Relaxed point defects in Ti3Se (Cmcm)

Each is one defect in a periodic cell, named by the atoms that it adds and removes. Nearby atoms may have rearranged, and its site needn't be the most stable one. Unless it was free, the lattice is the bulk crystal's, which may come from another functional.

One interstitial He atom (HeSe12Ti36, net moment 2 μB), relaxed in r2SCAN with the lattice free:
49
Lattice="0 -9.5601 0.0104 10.2559 0 0 -5.1279 4.7713 8.0303" pbc="T T T"
Ti -0.017 -6.093 0.335
Ti 3.435 -6.093 0.335
Ti 6.837 -6.073 0.329
Ti 1.709 -1.424 0.34
Ti 5.12 -1.292 0.326
Ti 8.554 -1.292 0.326
He 1.709 0.283 0.994
Se 1.709 -6.986 2.028
Se 5.142 -6.98 2.03
Se 8.533 -6.98 2.03
Ti 1.709 -4.262 1.995
Ti 5.131 -4.259 2.022
Ti 8.544 -4.259 2.022
Se -0.011 -2.228 2.021
Se 3.43 -2.228 2.021
Se 6.837 -2.217 2.005
Ti 6.837 0.529 2.006
Ti -0.157 0.487 2.164
Ti 3.576 0.487 2.164
Ti -0.003 -6.076 3.709
Ti 3.421 -6.076 3.709
Ti 6.837 -6.066 3.714
Ti -1.727 -1.294 3.692
Ti 1.709 -1.331 3.707
Ti 5.146 -1.294 3.692
Ti 0.007 -3.505 4.341
Ti 3.412 -3.505 4.341
Ti 6.837 -3.48 4.348
Ti 1.709 1.283 4.337
Ti -1.733 1.31 4.362
Ti 5.152 1.31 4.362
Ti -1.718 -5.28 6.024
Ti 1.709 -5.314 6.048
Ti 5.137 -5.28 6.024
Se 1.709 -2.585 6.039
Se -1.684 -2.545 6.001
Se 5.103 -2.545 6.001
Ti -3.419 -0.526 6.047
Ti 0.008 -0.516 6.005
Ti 3.41 -0.516 6.005
Se -3.419 2.227 6.046
Se -0.001 2.216 6.028
Se 3.419 2.216 6.028
Ti -3.419 -3.4 7.578
Ti -0.02 -3.497 7.725
Ti 3.439 -3.497 7.725
Ti -1.693 1.275 7.706
Ti 1.709 1.279 7.709
Ti 5.111 1.275 7.706

One interstitial B atom (BSe16Ti48), relaxed in r2SCAN with the lattice free:
65
Lattice="-6.8321 0.0203 -8.0124 6.8321 9.5841 -0.0242 13.6643 19.2087 -16.0731" pbc="T T T"
Ti 11.957 24.49 -22.16
Se 13.67 26.54 -22.161
Ti 15.374 27.47 -20.46
Ti 10.265 22.674 -20.449
Ti 8.542 20.474 -19.793
Ti 13.652 25.27 -19.804
Se 5.129 16.615 -18.109
Ti 6.839 18.653 -18.113
Ti 10.246 18.653 -18.113
Se 10.246 21.404 -18.092
Ti 11.959 23.453 -18.092
Se 15.374 26.18 -18.131
Ti 17.083 25.254 -16.45
Ti 6.833 15.67 -16.426
Ti 8.542 20.413 -16.424
Ti 11.969 20.454 -16.427
Ti 8.542 17.847 -15.775
Ti 11.948 17.886 -15.789
Ti 13.665 22.669 -15.79
Ti 3.367 13.025 -15.725
Se 5.129 12.141 -14.082
Ti 5.127 14.886 -14.123
Ti 8.542 14.899 -14.073
Se 6.827 16.935 -14.101
Se 10.258 16.935 -14.101
Ti 10.257 19.665 -14.087
Ti 13.671 19.686 -14.103
Se 15.374 21.743 -14.109
Ti 3.442 13.069 -12.396
Ti 6.82 13.07 -12.412
Ti 8.542 17.864 -12.441
Ti 11.978 17.863 -12.428
Ti 5.145 10.873 -11.751
Ti 6.81 15.666 -11.783
Ti 10.275 15.666 -11.783
Ti 1.71 10.871 -11.738
Ti 8.542 13.839 -10.194
Se 8.542 16.643 -10.159
Se -1.709 7.01 -10.073
Ti -0.005 9.07 -10.092
Ti 3.425 9.07 -10.092
Se 3.426 11.8 -10.078
Se 6.838 11.799 -10.055
Ti 5.125 13.849 -10.056
Ti 10.199 15.71 -8.454
Ti 0.053 6.126 -8.43
Ti 5.115 10.849 -8.39
Ti 1.71 10.888 -8.404
B 8.542 14.357 -8.083
Ti 1.71 8.323 -7.755
Ti 5.137 8.281 -7.752
Ti -3.413 3.481 -7.729
Ti 6.886 13.005 -7.712
Se 3.414 7.331 -6.088
Ti 3.413 10.082 -6.066
Ti 6.827 10.06 -6.05
Se -1.709 2.536 -6.046
Se 8.542 12.072 -6.008
Ti 1.71 5.291 -5.949
Ti -0.022 3.465 -4.36
Ti 5.107 8.258 -4.392
Ti -1.725 1.268 -3.714
Ti 3.433 6.061 -3.73
Ti 1.71 4.232 -2.07
Se -0.005 2.195 -2.042

One interstitial Cl atom (ClSe16Ti48), relaxed in r2SCAN with the lattice free:
65
Lattice="-6.8516 -0.0213 -8.0112 6.8516 9.6313 0.0255 13.7032 19.22 -15.9714" pbc="T T T"
Ti 11.993 24.467 -21.912
Se 13.692 26.535 -21.946
Ti 10.298 22.545 -20.371
Ti 15.415 27.457 -20.279
Ti 8.564 20.424 -19.643
Ti 13.699 25.296 -19.609
Ti 6.862 18.67 -17.954
Ti 10.265 18.67 -17.954
Se 10.271 21.429 -17.966
Ti 11.993 23.514 -17.981
Se 5.162 16.649 -17.944
Se 15.415 26.238 -17.947
Ti 6.836 15.682 -16.304
Ti 8.564 20.487 -16.272
Ti 11.969 20.485 -16.293
Ti 17.143 25.314 -16.278
Ti 3.44 13.057 -15.629
Ti 8.564 17.883 -15.636
Ti 11.969 17.885 -15.615
Ti 13.677 22.679 -15.61
Ti 8.564 14.864 -14.254
Se 5.114 12.09 -13.989
Ti 10.265 19.7 -13.953
Ti 13.694 19.67 -13.972
Se 15.415 21.635 -14.019
Ti 5.135 14.857 -13.926
Se 6.856 16.941 -13.941
Se 10.271 16.941 -13.941
Ti 6.83 12.935 -12.385
Ti 3.428 13.075 -12.298
Ti 8.564 17.946 -12.265
Ti 12.006 17.904 -12.282
Cl 8.564 14.38 -11.961
Ti 1.712 10.913 -11.629
Ti 5.122 10.856 -11.64
Ti 6.83 15.825 -11.536
Ti 10.298 15.825 -11.536
Se -1.738 7.039 -9.958
Se 3.435 11.836 -9.962
Se 6.856 11.819 -9.98
Ti 5.135 13.904 -9.995
Ti -0.009 9.091 -9.95
Ti 3.434 9.091 -9.95
Se 8.564 16.757 -9.878
Ti 8.564 13.896 -9.668
Ti -0.026 6.081 -8.311
Ti 1.712 10.88 -8.334
Ti 5.159 10.875 -8.307
Ti 10.302 15.713 -8.286
Ti -3.401 3.438 -7.65
Ti 1.712 8.27 -7.602
Ti 5.159 8.275 -7.629
Ti 6.836 13.078 -7.618
Se -1.689 2.48 -6.004
Ti 1.712 5.27 -6.025
Se 3.435 7.315 -5.974
Ti 3.434 10.06 -5.986
Ti 6.862 10.09 -5.967
Se 8.564 12.154 -5.949
Ti -0.004 3.465 -4.313
Ti 5.122 8.294 -4.296
Ti -1.698 1.246 -3.654
Ti 3.428 6.076 -3.638
Se -0.011 2.226 -1.976
Ti 1.712 4.27 -1.925

One interstitial H atom (HSe16Ti48), relaxed in r2SCAN with the lattice free:
65
Lattice="-6.8253 -0.0031 -8.0261 6.8253 9.5162 0.0037 13.6506 19.0262 -16.0449" pbc="T T T"
Ti 11.957 24.294 -22.062
Se 13.661 26.333 -22.061
Ti 10.228 22.485 -20.383
Ti 15.368 27.237 -20.372
Ti 8.543 20.296 -19.735
Ti 13.659 25.051 -19.736
Se 5.128 16.45 -18.054
Ti 6.836 18.484 -18.054
Ti 10.25 18.484 -18.054
Se 10.25 21.212 -18.051
Ti 11.957 23.245 -18.042
Se 15.368 25.964 -18.049
Ti 6.831 15.543 -16.365
Ti 8.543 20.298 -16.362
Ti 11.952 20.297 -16.359
Ti 17.08 25.059 -16.362
Ti 3.43 12.967 -15.72
Ti 8.543 17.728 -15.719
Ti 11.952 17.729 -15.723
Ti 13.655 22.483 -15.725
Ti 8.543 14.779 -14.096
Se 15.368 21.572 -14.051
Se 5.133 12.06 -14.032
Ti 5.129 14.781 -14.039
Se 6.836 16.815 -14.03
Se 10.25 16.815 -14.03
Ti 10.25 19.543 -14.028
Ti 13.66 19.54 -14.028
Ti 6.858 12.972 -12.361
Ti 3.427 12.975 -12.345
Ti 8.543 17.73 -12.347
Ti 11.964 17.726 -12.349
H 8.543 14.257 -12.03
Ti 1.718 10.789 -11.71
Ti 5.122 10.788 -11.711
Ti 6.858 15.541 -11.698
Ti 10.228 15.541 -11.698
Se -1.692 6.937 -10.031
Ti 0.01 8.973 -10.032
Ti 3.426 8.973 -10.032
Se 3.424 11.694 -10.021
Se 6.836 11.699 -10.029
Ti 5.129 13.732 -10.02
Ti 8.543 13.735 -9.963
Se 8.543 16.457 -10.004
Ti 0.005 6.03 -8.334
Ti 1.718 10.781 -8.34
Ti 5.134 10.784 -8.337
Ti 10.256 15.546 -8.331
Ti -3.395 3.454 -7.706
Ti 1.718 8.22 -7.697
Ti 5.134 8.216 -7.7
Ti 6.831 12.97 -7.694
Se -1.698 2.547 -6.009
Ti 1.718 5.273 -6.023
Se 3.424 7.306 -6.016
Ti 3.426 10.027 -6.005
Ti 6.836 10.03 -6.006
Se 8.543 12.066 -6.007
Ti 0.008 3.462 -4.323
Ti 5.122 8.212 -4.326
Ti -1.687 1.275 -3.688
Ti 3.427 6.025 -3.692
Se 0.011 2.181 -1.999
Ti 1.718 4.215 -1.991

One interstitial N atom (NSe16Ti48), relaxed in r2SCAN with the lattice free:
65
Lattice="-6.8056 0.0032 -7.9962 6.8056 9.5888 -0.004 13.6112 19.1841 -16.0004" pbc="T T T"
Ti 11.887 24.46 -22.039
Se 13.597 26.502 -21.992
Ti 15.313 27.446 -20.357
Ti 10.215 22.659 -20.335
Ti 13.606 25.24 -19.662
Ti 8.508 20.454 -19.64
Se 15.313 26.279 -18.065
Se 5.12 16.587 -17.98
Ti 6.8 18.664 -18.007
Ti 10.216 18.664 -18.007
Se 10.224 21.397 -18.005
Ti 11.934 23.44 -17.958
Ti 6.924 15.677 -16.35
Ti 16.897 25.266 -16.354
Ti 11.911 20.44 -16.323
Ti 8.508 20.49 -16.332
N 15.313 23.948 -16.001
Ti 3.411 13.068 -15.678
Ti 8.508 17.917 -15.692
Ti 11.91 17.868 -15.675
Ti 13.73 22.63 -15.647
Se 5.12 12.131 -14.013
Ti 5.129 14.868 -14.039
Ti 8.508 14.874 -13.963
Se 6.819 16.926 -14.017
Se 10.197 16.926 -14.017
Ti 13.605 19.643 -13.99
Ti 10.21 19.678 -14.008
Se 15.313 21.618 -13.936
Ti 3.425 13.054 -12.331
Ti 6.801 13.067 -12.335
Ti 8.508 17.86 -12.32
Ti 11.888 17.854 -12.323
Ti 1.702 10.856 -11.678
Ti 5.083 10.861 -11.674
Ti 6.785 15.661 -11.666
Ti 10.23 15.661 -11.666
Se -1.715 6.995 -9.98
Ti 0 9.037 -9.989
Ti 3.404 9.037 -9.989
Se 3.391 11.79 -9.98
Se 6.791 11.805 -10.005
Ti 5.081 13.847 -9.958
Ti 8.508 13.836 -10.011
Se 8.508 16.572 -9.998
Ti -0.007 6.058 -8.315
Ti 1.702 10.798 -8.305
Ti 5.105 10.848 -8.323
Ti 10.217 15.647 -8.319
Ti 1.702 8.226 -7.665
Ti 5.105 8.276 -7.674
Ti 6.799 13.065 -7.681
Ti -3.52 3.449 -7.643
Se -1.715 2.539 -6.013
Ti 1.702 5.287 -5.986
Se 3.419 7.318 -5.992
Ti 3.41 10.051 -5.99
Ti 6.806 10.086 -6.007
Se 8.508 12.14 -6.002
Ti -0.02 3.462 -4.331
Ti 5.127 8.262 -4.323
Ti -1.678 1.269 -3.674
Ti 3.409 6.056 -3.662
Se 0.013 2.198 -1.979
Ti 1.702 4.249 -2.034

One interstitial Al atom (AlSe16Ti48), relaxed in r2SCAN with the lattice free:
65
Lattice="-6.8994 -0.0068 -8.0579 6.8994 9.5785 0.0081 13.7988 19.1434 -16.0997" pbc="T T T"
Ti 12.061 24.479 -22.166
Se 13.797 26.505 -22.189
Ti 10.351 22.692 -20.468
Ti 15.528 27.407 -20.539
Ti 8.612 20.457 -19.83
Ti 13.804 25.245 -19.843
Ti 10.351 18.614 -18.435
Ti 6.849 18.645 -18.278
Se 5.174 16.593 -18.154
Se 15.515 26.201 -18.153
Al 10.351 21.391 -18.098
Ti 12.093 23.423 -18.09
Ti 1.228 10.844 -16.463
Ti 6.903 15.681 -16.474
Ti 12.575 20.423 -16.455
Ti 17.25 25.261 -16.462
Se 10.351 19.636 -16.178
Ti 8.634 17.84 -15.76
Ti 12.068 17.84 -15.76
Ti 13.876 22.7 -15.82
Ti 3.452 12.999 -15.732
Ti 5.174 14.89 -14.166
Se 5.235 12.159 -14.111
Ti 8.641 14.908 -14.117
Se 6.905 16.933 -14.139
Se 10.351 16.91 -14.079
Se 15.551 21.746 -14.095
Ti 13.853 19.683 -13.982
Ti 10.351 19.652 -13.732
Ti 6.912 13.124 -12.46
Ti 3.452 13.096 -12.448
Ti 8.605 17.838 -12.428
Ti 12.097 17.838 -12.428
Ti 1.75 10.921 -11.773
Ti 5.153 10.921 -11.773
Ti 6.898 15.673 -11.793
Ti 10.351 15.67 -11.761
Ti 0.054 9.073 -10.228
Se 6.834 11.893 -10.183
Se -1.713 7.051 -10.111
Ti 3.452 9.085 -10.142
Se 3.452 11.855 -10.099
Ti 5.16 13.901 -10.13
Se 8.628 16.6 -10.096
Ti 8.61 13.852 -10.041
Ti 0.001 6.109 -8.424
Ti 1.74 10.921 -8.432
Ti 5.164 10.921 -8.432
Ti 10.351 15.685 -8.42
Ti -3.448 3.519 -7.761
Ti 1.67 8.35 -7.79
Ti 5.233 8.35 -7.79
Ti 6.826 13.128 -7.77
Se -1.748 2.596 -6.053
Ti 1.729 5.318 -6.116
Se 3.452 7.382 -6.143
Se 8.568 12.166 -6.053
Ti 3.452 10.124 -6.029
Ti 6.849 10.111 -5.932
Ti -0.009 3.552 -4.41
Ti 5.174 8.264 -4.439
Ti 3.452 6.115 -3.754
Ti -1.708 1.313 -3.731
Se 0.069 2.322 -2.133
Ti 1.743 4.329 -2.08
